Relaxed crystal structures

KCuZnTe2 (Cm), no spin, relaxed in r2SCAN+rVV10:
{"group": "Cm", "cell": {"a": 15.229, "b": 4.231, "c": 4.249, "beta": 102.85}, "sites": [["K", "2a", 0, 0, 0], ["Cu", "2a", 0.2519, 0.5, 0.1914], ["Zn", "2a", 0.7494, 0.5, 0.7841], ["Te", "2a", 0.3593, 0, 0.3742], ["Te", "2a", 0.6404, 0, 0.6221]]}

CsLiZnS2 (I-4m2), relaxed in r2SCAN+rVV10:
{"group": "I-4m2", "cell": {"a": 4.021, "c": 13.982}, "sites": [["Cs", "2a", 0, 0, 0], ["Li", "2c", 0, 0.5, 0.25], ["Zn", "2d", 0, 0.5, 0.75], ["S", "4e", 0, 0, 0.3428]]}

CsLiZnO2 (I-4m2), relaxed in r2SCAN+rVV10:
{"group": "I-4m2", "cell": {"a": 3.557, "c": 11.812}, "sites": [["Cs", "2a", 0, 0, 0], ["Li", "2c", 0, 0.5, 0.25], ["Zn", "2d", 0, 0.5, 0.75], ["O", "4e", 0, 0, 0.3265]]}

RbLiZnO2 (I-4m2), relaxed in r2SCAN+rVV10:
{"group": "I-4m2", "cell": {"a": 3.473, "c": 11.42}, "sites": [["Rb", "2a", 0, 0, 0], ["Li", "2c", 0, 0.5, 0.25], ["Zn", "2d", 0, 0.5, 0.75], ["O", "4e", 0, 0, 0.3337]]}

NaLiZnS2 (P3m1), relaxed in r2SCAN+rVV10:
{"group": "P3m1", "cell": {"a": 3.929, "c": 6.68}, "sites": [["Na", "1a", 0, 0, 0], ["Li", "1b", "1/3", "2/3", 0.3318], ["Zn", "1c", "2/3", "1/3", 0.5904], ["S", "1b", "1/3", "2/3", 0.7141], ["S", "1c", "2/3", "1/3", 0.2458]]}

KLiZnO2 (C2/m), relaxed in r2SCAN+rVV10:
{"group": "C2/m", "cell": {"a": 10.706, "b": 3.317, "c": 8.141, "beta": 120.35}, "sites": [["K", "4i", 0.1625, 0, 0.1303], ["Li", "4i", 0.3417, 0, 0.5562], ["Zn", "4i", 0.0452, 0, 0.6844], ["O", "4i", 0.1624, 0, 0.5623], ["O", "4i", 0.4617, 0, 0.1916]]}
